Relaxed structures from a DFT study of an O vacancy near the interface of Al2O3 on GaN(0001)

They can include metastable forms and reference structures, such as a clean host or a free molecule. Learned potentials proposed many of the starting structures, and made any amorphous part.

A periodic cell (Al52Ga75H4N75O78, charge -1, net moment 1 μB), relaxed in HSE06:
284
Lattice="11.4785 0 0 -0.4415 11.47 0 -0.3313 -0.3754 23.6772" pbc="T T T"
N 8.682 2.533 0.13
N 2.49 4.035 0.078
N 0.807 10.13 0.053
N 0.302 1.736 0.211
N 10.861 4.857 0.155
N 4.823 6.261 0.187
N 6.966 8.537 0.219
N 3.911 9.37 0.192
N 6.532 0.171 0.252
N 1.714 7.082 0.275
N 10.116 7.918 0.333
N 9.144 10.93 0.296
Ga 5.147 1.482 0.666
Ga 2.14 2.219 0.698
Ga 7.268 3.873 0.695
Ga 4.306 4.484 0.741
Ga 2.555 10.64 0.745
Ga 10.426 3.066 0.788
Ga 1.179 5.278 0.801
Ga 6.771 6.624 0.815
Ga 3.537 7.564 0.818
Ga 5.68 9.81 0.845
Ga 10.958 11.366 0.801
Ga 8.283 0.775 0.856
Ga 9.465 6.145 0.871
Ga 0.387 8.398 0.857
Ga 8.693 9.099 0.895
N 5.188 1.456 2.667
N 2.114 2.216 2.675
N 10.5 2.994 2.74
N 7.4 3.74 2.727
N 4.309 4.497 2.714
N 1.232 5.277 2.748
N 2.553 10.636 2.716
N 10.96 11.392 2.749
N 8.291 0.711 2.788
N 9.646 6.042 2.843
N 6.547 6.788 2.792
N 3.455 7.569 2.762
N 0.381 8.354 2.797
N 8.737 9.11 2.829
N 5.654 9.867 2.786
Ga 3.437 0.951 3.338
Ga 5.642 3.228 3.34
Ga 6.511 0.198 3.367
Ga 0.353 1.716 3.356
Ga 8.726 2.499 3.385
Ga 2.553 3.991 3.353
Ga 10.956 4.767 3.408
Ga 7.863 5.511 3.398
Ga 4.781 6.278 3.356
Ga 1.69 7.055 3.395
Ga 10.081 7.833 3.413
Ga 6.969 8.574 3.407
Ga 3.878 9.364 3.374
Ga 0.808 10.135 3.407
Ga 9.183 10.901 3.399
N 6.524 0.192 5.324
N 3.43 0.945 5.305
N 0.354 1.702 5.321
N 8.749 2.476 5.347
N 5.645 3.23 5.307
N 2.546 3.991 5.321
N 4.765 6.294 5.323
N 3.872 9.363 5.331
N 10.957 4.752 5.367
N 7.86 5.522 5.353
N 1.674 7.048 5.351
N 10.076 7.826 5.368
N 6.976 8.598 5.361
N 0.793 10.119 5.355
N 9.191 10.894 5.354
Ga 5.191 1.454 5.947
Ga 4.319 4.507 5.926
Ga -0.082 -0.074 5.991
Ga 8.294 0.688 5.963
Ga 2.11 2.209 5.968
Ga 10.517 2.969 5.985
Ga 7.411 3.742 5.957
Ga 1.236 5.267 5.992
Ga 9.625 6.035 5.97
Ga 6.537 6.803 5.951
Ga 3.442 7.571 5.952
Ga 0.359 8.332 5.99
Ga 8.752 9.104 5.978
Ga 5.642 9.877 5.954
Ga 2.553 10.638 5.972
N 8.299 0.673 7.919
N 5.179 1.453 7.897
N 2.102 2.204 7.933
N 10.526 2.955 7.948
N 7.417 3.742 7.91
N 4.317 4.515 7.874
N 9.617 6.026 7.925
N 6.545 6.82 7.901
N 3.433 7.578 7.905
N 0.357 8.318 7.946
N 8.77 9.098 7.933
N 5.637 9.886 7.906
N 2.539 10.633 7.923
N -0.069 -0.091 7.95
N 1.226 5.264 7.967
Ga 6.518 0.205 8.549
Ga 8.743 2.457 8.534
Ga 5.637 3.237 8.498
Ga 2.577 3.981 8.539
Ga 4.775 6.303 8.485
Ga 6.982 8.622 8.511
Ga 3.87 9.368 8.532
Ga 3.427 0.934 8.575
Ga 0.355 1.672 8.624
Ga 10.912 4.753 8.576
Ga 7.849 5.533 8.55
Ga 1.685 7.06 8.572
Ga 10.073 7.794 8.58
Ga 0.796 10.088 8.608
Ga 9.2 10.885 8.576
N 5.631 3.254 10.425
N 4.787 6.32 10.41
N 6.992 8.672 10.445
N 6.495 0.25 10.498
N 3.4 0.925 10.529
N 8.746 2.46 10.469
N 2.605 3.975 10.501
N 7.817 5.536 10.515
N 10.075 7.757 10.535
N 3.858 9.378 10.473
N 9.223 10.89 10.525
N 0.349 1.635 10.62
N 10.881 4.747 10.553
N 1.704 7.031 10.557
N 0.806 10.019 10.574
Ga 7.394 3.721 11.033
Ga 1.23 5.218 10.995
Ga 5.151 1.517 11.149
Ga 10.48 2.93 11.131
Ga 4.38 4.557 11.063
Ga 6.517 6.875 11.061
Ga 3.496 7.59 11.074
Ga 8.778 9.112 11.083
Ga 5.635 9.926 11.058
Ga 8.287 0.679 11.16
Ga 2.126 2.213 11.19
Ga 0.344 8.237 11.246
Ga 2.542 10.612 11.197
Ga 9.538 6.025 11.262
Ga -0.505 11.27 11.292
H 8.329 0.653 12.701
O 7.308 3.351 12.849
O 1.112 5.025 12.826
O 6.588 7.395 12.824
O 4.796 1.905 12.925
O 4.769 4.768 12.914
O 3.892 7.514 12.873
O 9.079 8.967 12.911
O 5.326 10.006 12.872
O 1.832 2.447 13.029
O 10.399 2.992 13.067
O 9.038 6.146 13.121
O -0.245 10.702 13.089
O 2.552 10.823 13.08
O 0.234 7.844 13.152
Al 5.595 3.278 13.722
Al 8.145 7.679 13.652
Al 0.511 3.588 13.776
Al 5.299 8.395 13.799
Al 8.717 2.883 13.858
Al 4.045 6.08 13.897
Al 0.85 6.373 13.928
Al 4.154 10.904 13.938
Al 10.571 9.193 14.064
Al 1.132 11.115 14.301
Al 2.829 2.364 14.507
O 8.665 1.324 14.75
O 2.446 6.196 14.741
O -0.276 5.216 14.802
O 6.97 8.631 14.836
Al 9.346 5.74 14.897
O 5.538 0.463 15.011
O 4.108 3.543 14.964
O 5.092 6.871 15.042
O 4.252 9.425 14.968
O 8.955 4.03 15.122
O 9.653 7.634 15.081
O 3.056 0.713 15.194
O 0.436 0.768 15.181
O 6.658 2.948 15.187
O 0.707 9.605 15.223
O 9.446 10.25 15.203
O 1.357 3.129 15.343
Al 10.161 0.501 15.361
Al 7.029 1.16 15.587
O 7.525 5.947 15.65
Al 7.968 9.641 15.926
Al 6.506 7.332 16.113
Al 7.449 4.21 16.23
Al 4.509 0.83 16.498
Al 2.43 6.5 16.49
O 7.257 11.088 16.549
Al 0.631 1.98 16.64
Al -0.129 5.071 16.604
Al 4.285 3.932 16.682
Al 4.074 9.161 16.659
O 10.343 1.453 16.824
O 0.743 6.535 16.835
O 2.592 8.22 16.831
O 9.747 5.825 16.885
Al 0.968 9.077 16.884
Al 9.628 7.619 17.005
O 7.974 8.271 17.052
O 6.152 1.428 17.2
O 3.788 2.342 17.266
O 5.874 4.483 17.27
O 5.325 8.053 17.337
O 3.191 5.188 17.38
O 10.751 8.928 17.422
O 0.017 3.573 17.499
O 3.982 10.75 17.46
O 8.522 3.801 17.687
Al 9.551 2.441 18.011
Al 7.14 0.344 18.077
O 1.509 1.4 18.128
O 1.535 9.85 18.463
Al 9.074 5.364 18.574
O 8.491 1.177 18.738
O 9.691 7.201 18.924
Al 3.243 2.309 18.956
Al 5.808 4.62 19.063
Al 5.065 7.687 19.062
Al 10.26 9.332 19.11
Al 1.521 -0.029 19.21
O 5.901 10.789 19.261
O -0.652 11.046 19.299
Al 0.273 3.501 19.402
O 2.098 3.687 19.366
O 10.665 4.974 19.411
Al 2.913 5.32 19.392
O 4.629 6.008 19.354
O 1.654 6.64 19.445
O 3.725 8.811 19.415
O 8.665 10.124 19.384
Al 4.082 10.649 19.372
O 10.542 2.212 19.492
O 7.471 5.201 19.461
O 3.378 0.594 19.589
O 4.759 3.282 19.628
Al 9.836 0.513 19.705
Al 1.918 8.446 19.656
Al -0.231 6.674 19.816
O 6.488 8.093 19.918
Al 7.097 9.676 19.912
O 0.087 8.501 20.053
O 1.561 -0.281 21.128
Al 7.604 5.164 21.248
O 6.689 2.062 21.307
O 0.486 3.683 21.323
O 3.086 5.134 21.305
O 3.949 10.618 21.322
O 9.278 0.645 21.427
O 3.356 2.291 21.522
Al 5.216 2.942 21.545
O 5.848 4.746 21.503
O 2.018 8.657 21.47
O 8.889 3.883 21.553
O 10.823 6.338 21.556
Al 3.14 0.459 21.679
O 4.824 7.636 21.739
O 7.226 9.739 21.671
N 8.001 6.779 21.842
O 10.038 9.28 21.758
Al 0.453 9.6 21.788
Al 8.278 2.154 21.923
Al 2.206 3.669 21.863
Al 10.541 4.575 21.953
Al 4.533 5.886 22.012
Al 6.666 8.005 21.955
Al 3.658 8.992 22.012
Al 9.601 7.495 22.181
Al 8.752 10.472 22.154
H 6.242 -0.249 22.912
H -0.059 1.339 22.87
H 1.36 6.741 22.934
N 5.201 2.846 23.62
N 3.071 0.525 23.651

A periodic cell (Al52Ga75H4N75O78, charge -2), relaxed in HSE06:
284
Lattice="11.4785 0 0 -0.4415 11.47 0 -0.3313 -0.3754 23.6772" pbc="T T T"
N 8.675 2.531 0.129
N 2.475 4.036 0.081
N 0.813 10.151 0.052
N 0.29 1.748 0.223
N 10.854 4.88 0.184
N 4.794 6.259 0.171
N 6.965 8.543 0.213
N 3.907 9.373 0.198
N 6.529 0.167 0.258
N 1.711 7.089 0.288
N 10.162 7.969 0.324
N 9.142 10.934 0.301
Ga 7.214 3.925 0.614
Ga 5.136 1.471 0.653
Ga 2.133 2.224 0.697
Ga 4.312 4.49 0.72
Ga 2.557 10.643 0.747
Ga 10.406 3.087 0.797
Ga 1.173 5.284 0.812
Ga 6.958 6.551 0.804
Ga 3.547 7.553 0.813
Ga 5.686 9.798 0.843
Ga 10.953 11.374 0.801
Ga 8.28 0.784 0.857
Ga 9.453 6.225 0.922
Ga 0.41 8.419 0.862
Ga 8.695 9.087 0.893
N 5.196 1.455 2.663
N 2.12 2.214 2.68
N 7.418 3.741 2.73
N 4.322 4.489 2.706
N 2.564 10.639 2.721
N 8.299 0.711 2.793
N 10.509 2.996 2.753
N 1.253 5.275 2.761
N 6.567 6.776 2.795
N 3.467 7.567 2.766
N 0.401 8.362 2.809
N 8.751 9.108 2.835
N 5.664 9.862 2.789
N 10.967 11.393 2.754
N 9.696 6.049 2.908
Ga 3.449 0.954 3.336
Ga 5.667 3.232 3.325
Ga 2.573 3.989 3.348
Ga 4.804 6.272 3.333
Ga 6.518 0.196 3.361
Ga 0.359 1.718 3.356
Ga 8.73 2.505 3.382
Ga 10.982 4.763 3.426
Ga 7.892 5.508 3.391
Ga 1.704 7.056 3.397
Ga 10.101 7.841 3.429
Ga 6.981 8.558 3.393
Ga 3.889 9.36 3.37
Ga 0.819 10.141 3.411
Ga 9.188 10.9 3.395
N 6.531 0.19 5.325
N 3.439 0.945 5.308
N 0.364 1.699 5.327
N 5.656 3.228 5.308
N 2.559 3.988 5.325
N 4.775 6.291 5.319
N 3.88 9.361 5.334
N 8.761 2.472 5.356
N 10.976 4.743 5.392
N 7.875 5.52 5.363
N 1.685 7.047 5.359
N 10.089 7.834 5.389
N 6.986 8.596 5.362
N 0.804 10.121 5.363
N 9.2 10.893 5.358
Ga 5.201 1.455 5.943
Ga 4.333 4.505 5.92
Ga 6.548 6.8 5.941
Ga 3.455 7.567 5.946
Ga 5.653 9.874 5.947
Ga -0.074 -0.075 5.991
Ga 8.302 0.688 5.96
Ga 2.12 2.209 5.966
Ga 10.527 2.963 5.991
Ga 7.422 3.742 5.95
Ga 1.252 5.264 5.996
Ga 9.639 6.034 5.964
Ga 0.372 8.333 5.995
Ga 8.759 9.105 5.979
Ga 2.565 10.638 5.97
N 8.304 0.671 7.922
N 5.186 1.451 7.899
N 2.109 2.203 7.938
N 7.425 3.74 7.913
N 4.325 4.513 7.875
N 9.626 6.025 7.929
N 6.552 6.818 7.901
N 3.442 7.576 7.907
N 8.776 9.097 7.939
N 5.644 9.885 7.905
N 2.546 10.632 7.926
N -0.062 -0.093 7.955
N 10.533 2.951 7.959
N 1.236 5.263 7.977
N 0.367 8.317 7.955
Ga 6.523 0.202 8.545
Ga 8.748 2.455 8.534
Ga 5.645 3.236 8.495
Ga 2.586 3.979 8.54
Ga 7.857 5.532 8.545
Ga 4.783 6.301 8.482
Ga 6.987 8.62 8.508
Ga 3.878 9.366 8.529
Ga 3.434 0.933 8.574
Ga 0.363 1.67 8.627
Ga 10.919 4.751 8.575
Ga 1.694 7.059 8.574
Ga 10.08 7.793 8.578
Ga 0.804 10.088 8.609
Ga 9.206 10.884 8.575
N 5.635 3.254 10.425
N 4.791 6.318 10.411
N 6.995 8.671 10.445
N 6.498 0.248 10.497
N 3.405 0.924 10.531
N 8.749 2.458 10.473
N 2.609 3.974 10.505
N 7.822 5.535 10.515
N 10.079 7.755 10.537
N 3.862 9.377 10.473
N 9.227 10.889 10.526
N 0.354 1.633 10.626
N 10.884 4.745 10.556
N 1.708 7.029 10.562
N 0.81 10.018 10.576
Ga 7.396 3.72 11.034
Ga 1.232 5.215 10.998
Ga 5.156 1.516 11.148
Ga 10.483 2.929 11.134
Ga 4.385 4.556 11.063
Ga 6.521 6.874 11.059
Ga 3.501 7.589 11.071
Ga 8.781 9.11 11.08
Ga 5.637 9.925 11.058
Ga 8.29 0.677 11.16
Ga 2.131 2.211 11.195
Ga 0.348 8.235 11.247
Ga 2.547 10.611 11.196
Ga 9.541 6.024 11.264
Ga -0.501 11.268 11.292
H 8.328 0.647 12.7
O 1.104 5.021 12.828
O 6.588 7.394 12.823
O 4.802 1.902 12.922
O 7.305 3.353 12.851
O 4.763 4.765 12.918
O 3.893 7.515 12.872
O 9.077 8.964 12.909
O 5.324 10.007 12.872
O 1.834 2.447 13.033
O 10.395 2.99 13.071
O 9.035 6.142 13.124
O -0.247 10.697 13.088
O 2.549 10.819 13.079
O 0.23 7.84 13.155
Al 5.59 3.276 13.728
Al 8.144 7.679 13.654
Al 0.506 3.586 13.782
Al 5.298 8.395 13.8
Al 8.711 2.885 13.863
Al 4.041 6.081 13.896
Al 0.841 6.368 13.933
Al 4.15 10.904 13.941
Al 10.567 9.191 14.065
Al 1.127 11.112 14.303
Al 2.822 2.363 14.519
O 8.656 1.322 14.746
O 2.442 6.195 14.734
O -0.284 5.21 14.806
O 6.964 8.632 14.833
Al 9.336 5.739 14.904
O 5.531 0.466 15.012
O 4.109 3.535 14.973
O 5.088 6.873 15.038
O 4.249 9.425 14.967
O 8.945 4.029 15.127
O 9.642 7.635 15.079
O 3.048 0.707 15.191
O 0.426 0.768 15.173
O 6.654 2.949 15.191
O 0.696 9.602 15.222
O 9.437 10.25 15.198
O 1.352 3.125 15.344
Al 10.152 0.5 15.357
Al 7.023 1.16 15.591
O 7.512 5.944 15.652
Al 7.96 9.642 15.925
Al 6.498 7.332 16.116
Al 7.437 4.21 16.245
Al 4.502 0.828 16.506
Al 2.424 6.498 16.484
O 7.25 11.089 16.547
Al 0.62 1.978 16.64
Al -0.144 5.075 16.614
Al 4.285 3.925 16.697
Al 4.066 9.159 16.659
O 10.332 1.45 16.818
O 0.732 6.545 16.817
O 2.585 8.219 16.817
O 9.734 5.83 16.882
Al 0.956 9.066 16.882
Al 9.615 7.622 17.012
O 7.961 8.27 17.047
O 6.146 1.425 17.202
O 3.775 2.335 17.269
O 5.871 4.476 17.294
O 5.315 8.051 17.333
O 3.18 5.183 17.365
O 10.737 8.932 17.418
O -0.004 3.567 17.489
O 3.978 10.747 17.455
O 8.52 3.804 17.688
Al 9.553 2.448 18.007
Al 7.137 0.344 18.081
O 1.495 1.389 18.116
O 1.523 9.843 18.453
Al 9.061 5.369 18.582
O 8.489 1.183 18.729
O 9.678 7.209 18.92
Al 3.23 2.307 18.97
Al 5.797 4.621 19.108
Al 5.053 7.686 19.065
Al 10.248 9.333 19.114
Al 1.512 -0.034 19.201
O 2.077 3.692 19.338
O 4.607 6.011 19.335
O 5.893 10.789 19.261
O -0.663 11.046 19.292
Al 0.259 3.512 19.41
O 10.668 4.988 19.377
Al 2.898 5.318 19.393
O 1.644 6.643 19.432
O 3.714 8.813 19.4
O 8.649 10.128 19.357
Al 4.075 10.646 19.374
O 10.54 2.214 19.489
O 7.473 5.2 19.473
O 3.366 0.58 19.569
O 4.737 3.268 19.622
Al 9.828 0.515 19.703
Al 1.909 8.447 19.656
Al -0.241 6.677 19.816
O 6.484 8.09 19.902
Al 7.092 9.671 19.909
O 0.08 8.499 20.045
O 1.549 -0.286 21.116
O 6.691 2.084 21.286
O 0.469 3.703 21.321
O 3.069 5.13 21.289
Al 7.592 5.159 21.273
O 3.934 10.618 21.318
O 9.269 0.645 21.42
O 5.814 4.751 21.437
O 3.299 2.281 21.48
Al 5.198 2.932 21.545
O 10.812 6.337 21.549
O 2.01 8.659 21.468
O 8.897 3.887 21.554
Al 3.118 0.457 21.683
O 4.815 7.641 21.721
O 10.033 9.294 21.737
O 7.225 9.74 21.663
N 7.998 6.785 21.838
Al 0.445 9.606 21.794
Al 8.274 2.163 21.931
Al 2.186 3.672 21.873
Al 10.531 4.586 21.993
Al 4.515 5.888 22.018
Al 6.659 8.005 21.974
Al 3.65 8.992 22.021
Al 9.6 7.501 22.189
Al 8.745 10.477 22.162
H 6.246 -0.257 22.917
H -0.074 1.352 22.883
H 1.358 6.742 22.948
N 3.054 0.52 23.647
N 5.139 2.805 23.569

A periodic cell (Al52Ga75H4N75O78, charge +2), relaxed in HSE06:
284
Lattice="11.4785 0 0 -0.4415 11.47 0 -0.3313 -0.3754 23.6772" pbc="T T T"
N 3.443 0.88 0.01
N 10.029 7.805 0.011
N 6.966 8.499 0.035
N 8.789 2.416 0.137
N 2.551 3.992 0.1
N 11.01 4.749 0.129
N 0.818 10.122 0.131
N 6.557 0.143 0.214
N 0.362 1.678 0.212
N 4.729 6.27 0.195
N 3.876 9.365 0.168
N 9.189 10.858 0.22
N 1.7 7.061 0.288
Ga 5.175 1.46 0.714
Ga 2.174 2.192 0.742
Ga 7.381 3.688 0.684
Ga 9.611 5.986 0.678
Ga 6.56 6.692 0.709
Ga 8.329 0.679 0.839
Ga 10.519 3 0.808
Ga 4.325 4.454 0.773
Ga 1.255 5.239 0.833
Ga 0.321 8.333 0.786
Ga 8.72 9.038 0.763
Ga 5.65 9.806 0.807
Ga 2.568 10.64 0.821
Ga 10.963 11.352 0.842
Ga 3.471 7.578 0.854
N 5.197 1.425 2.678
N 2.122 2.192 2.697
N 10.513 2.962 2.738
N 7.41 3.715 2.655
N 4.318 4.476 2.72
N 9.617 6.013 2.654
N 6.544 6.766 2.667
N 0.333 8.318 2.721
N 8.73 9.064 2.701
N 5.657 9.829 2.726
N 8.296 0.666 2.756
N 1.24 5.253 2.76
N 3.441 7.561 2.773
N 2.554 10.615 2.75
N 10.949 11.372 2.759
Ga 5.652 3.205 3.341
Ga 7.86 5.493 3.326
Ga 4.775 6.264 3.35
Ga 6.52 0.162 3.364
Ga 3.44 0.933 3.378
Ga 0.361 1.692 3.387
Ga 8.736 2.461 3.366
Ga 2.558 3.969 3.383
Ga 10.939 4.754 3.369
Ga 1.665 7.042 3.389
Ga 10.049 7.785 3.358
Ga 6.975 8.544 3.361
Ga 3.882 9.343 3.395
Ga 0.789 10.093 3.398
Ga 9.176 10.85 3.382
N 6.517 0.166 5.305
N 3.425 0.929 5.322
N 0.347 1.685 5.332
N 8.734 2.455 5.315
N 5.644 3.214 5.291
N 2.54 3.976 5.332
N 10.934 4.747 5.321
N 7.849 5.507 5.279
N 4.761 6.28 5.3
N 1.658 7.039 5.331
N 10.055 7.797 5.307
N 6.967 8.576 5.305
N 3.872 9.346 5.331
N 0.781 10.09 5.335
N 9.177 10.862 5.324
Ga 7.405 3.73 5.943
Ga 4.317 4.492 5.931
Ga 6.531 6.787 5.932
Ga 3.428 7.554 5.949
Ga 8.285 0.667 5.956
Ga 5.192 1.436 5.953
Ga 2.104 2.195 5.991
Ga 10.501 2.959 5.969
Ga 1.217 5.256 5.978
Ga 9.604 6.016 5.953
Ga 0.337 8.309 5.979
Ga 8.739 9.077 5.959
Ga 5.64 9.857 5.957
Ga 2.54 10.616 5.976
Ga 10.943 11.37 5.981
N -0.085 -0.106 7.934
N 8.28 0.666 7.909
N 5.172 1.445 7.897
N 2.091 2.196 7.95
N 10.503 2.951 7.928
N 7.398 3.735 7.894
N 4.306 4.505 7.877
N 1.204 5.256 7.949
N 9.594 6.016 7.903
N 6.529 6.814 7.876
N 3.412 7.564 7.898
N 0.338 8.303 7.932
N 8.751 9.087 7.907
N 5.624 9.88 7.903
N 2.522 10.617 7.92
Ga 8.723 2.451 8.531
Ga 5.623 3.226 8.512
Ga 2.557 3.985 8.541
Ga 7.824 5.524 8.536
Ga 4.758 6.298 8.482
Ga 6.965 8.614 8.507
Ga 3.854 9.354 8.535
Ga 6.502 0.2 8.565
Ga 3.422 0.916 8.572
Ga 0.329 1.663 8.604
Ga 10.896 4.744 8.564
Ga 1.664 7.044 8.577
Ga 10.053 7.787 8.559
Ga 0.778 10.075 8.605
Ga 9.183 10.879 8.562
N 4.763 6.325 10.408
N 6.97 8.677 10.441
N 6.464 0.263 10.524
N 3.395 0.908 10.53
N 8.719 2.462 10.473
N 5.608 3.249 10.452
N 2.577 3.988 10.513
N 10.857 4.744 10.546
N 7.782 5.534 10.498
N 10.051 7.763 10.512
N 3.838 9.369 10.477
N 9.203 10.899 10.511
N 0.316 1.636 10.6
N 1.679 7.013 10.575
N 0.784 10.013 10.574
Ga 7.375 3.722 11.047
Ga 1.192 5.209 11.043
Ga 2.105 2.196 11.113
Ga 10.452 2.93 11.127
Ga 4.36 4.567 11.068
Ga 6.49 6.881 11.054
Ga 3.472 7.587 11.088
Ga 8.76 9.123 11.052
Ga 5.608 9.932 11.068
Ga 8.267 0.678 11.172
Ga 5.109 1.529 11.191
Ga 9.51 6.031 11.197
Ga 0.319 8.228 11.24
Ga 2.523 10.597 11.21
Ga -0.522 11.274 11.278
H 8.325 0.653 12.714
O 6.544 7.423 12.822
O 7.315 3.377 12.887
O 4.777 4.814 12.912
O 0.987 4.98 12.9
O 3.862 7.526 12.9
O 9.062 9.012 12.893
O 5.289 10.031 12.884
O 4.679 2.02 13.001
O 1.875 2.359 12.957
O 10.408 2.985 13.098
O 8.97 6.182 13.051
O 0.177 7.833 13.147
O -0.25 10.734 13.094
O 2.537 10.806 13.096
Al 8.098 7.747 13.607
Al 0.604 3.409 13.707
Al 5.626 3.366 13.762
Al 5.26 8.421 13.79
Al 8.734 2.924 13.909
Al 4.023 6.087 13.917
Al 0.788 6.372 13.971
Al 10.566 9.247 14.016
Al 4.127 10.927 13.984
Al 3.028 2.326 14.34
Al 1.128 11.089 14.326
Al 9.307 5.763 14.735
O 8.677 1.369 14.777
O 2.409 6.206 14.754
O 6.94 8.65 14.843
O 5.584 0.508 15.002
O 4.161 3.615 14.981
O -0.392 5.491 15.03
O 9.525 7.641 15.045
O 4.271 9.447 15.002
O 5.083 6.856 15.081
O 0.466 0.75 15.239
O 3.14 0.692 15.167
O 1.454 3.093 15.249
O 8.975 4.096 15.184
O 0.656 9.541 15.22
O 9.425 10.288 15.199
O 6.694 3.04 15.258
Al 10.181 0.545 15.388
Al 7.045 1.237 15.602
O 7.623 6.028 15.79
Al 7.91 9.727 15.878
Al 6.474 7.362 16.129
Al 7.5 4.293 16.351
Al 4.539 0.857 16.491
Al 2.466 6.528 16.489
O 7.264 11.16 16.549
Al 0.682 2.104 16.587
Al 4.339 3.974 16.696
Al 4.092 9.191 16.686
O 10.362 1.625 16.787
Al -0.255 5.349 16.823
Al 9.453 7.723 16.825
Al 0.89 8.824 16.834
O 0.763 6.799 16.887
O 2.652 8.237 16.865
O 7.886 8.419 17.117
O 6.16 1.465 17.231
O 3.835 2.374 17.26
O 5.919 4.525 17.382
O 3.222 5.226 17.392
O 5.332 8.067 17.4
O 10.618 8.898 17.393
O 0.135 3.759 17.478
O 4.024 10.779 17.487
O 9.787 6.183 17.586
O 8.57 3.959 17.835
Al 9.518 2.52 18.015
Al 7.143 0.361 18.074
O 1.509 1.518 18.15
O 1.434 9.83 18.438
O 8.495 1.2 18.737
Al 3.329 2.316 18.941
Al 10.445 9.483 19.036
Al 9.058 5.399 19.117
Al 5.024 7.664 19.097
Al 1.603 0.035 19.154
Al 5.859 4.585 19.187
Al 0.406 3.404 19.327
O 8.793 10.113 19.346
O 5.98 10.723 19.256
O -0.563 11.15 19.308
O 10.552 2.247 19.437
O 2.215 3.677 19.357
Al 2.976 5.298 19.377
O 4.665 5.981 19.417
O 3.714 8.836 19.443
Al 4.13 10.65 19.365
O 1.795 6.626 19.461
O 3.408 0.59 19.56
Al 9.888 0.567 19.649
O 10.82 4.914 19.588
Al 1.874 8.455 19.577
O 4.853 3.195 19.697
O 0.002 8.248 19.774
Al 7.232 9.578 19.768
O 7.445 5.038 19.887
Al 0.03 6.5 19.974
O 6.482 8.024 20.029
O 9.305 6.863 20.314
O 1.594 -0.144 21.18
O 0.613 3.44 21.306
O 2.997 5.128 21.319
O 3.979 10.64 21.337
O 9.346 0.617 21.378
O 1.879 8.768 21.392
O 6.949 2.649 21.458
O 3.46 2.276 21.587
Al 5.189 2.998 21.621
O 9.172 3.782 21.579
O 5.643 4.782 21.615
O 7.354 9.706 21.559
Al 3.186 0.489 21.736
Al 7.453 4.5 21.655
O -0.181 6.236 21.734
O 4.665 7.678 21.711
O 10.258 9.36 21.66
Al 9.986 7.495 21.821
Al 2.26 3.609 21.894
Al 10.786 4.467 21.921
Al 6.375 8.251 21.874
Al 0.532 9.835 21.948
Al 8.544 2.125 21.962
Al 4.382 5.915 22.03
Al 3.515 9.039 21.992
Al 8.87 10.441 22.081
H 6.232 -0.26 22.874
H 0.031 1.306 22.87
H 1.32 6.649 22.948
N 7.552 5.08 23.581
N 5.279 2.83 23.671
